Relaxed point defects in BPd9 (Cm)

Each is one defect in a periodic cell, named by the atoms that it adds and removes. Nearby atoms may have rearranged, and its site needn't be the most stable one. Unless it was free, the lattice is the bulk crystal's, which may come from another functional.

One interstitial H atom (BHPd9), relaxed in r2SCAN with the lattice free:
11
Lattice="2.4522 -4.252 -0.0007 1.635 -0.0011 -7.0192 -0.8197 4.2533 14.0386" pbc="T T T"
Pd 3.266 -2.832 -5.794
Pd 1.628 -0.062 -3.515
Pd 3.283 -2.855 -1.186
Pd 1.686 -0.035 1.226
Pd 2.446 -1.429 3.509
H 0.816 1.375 4.175
Pd 1.618 -0.046 5.841
B 0.825 4.214 7.064
Pd -0.01 2.761 8.249
Pd 0.852 1.376 10.524
Pd 0.021 2.779 12.859
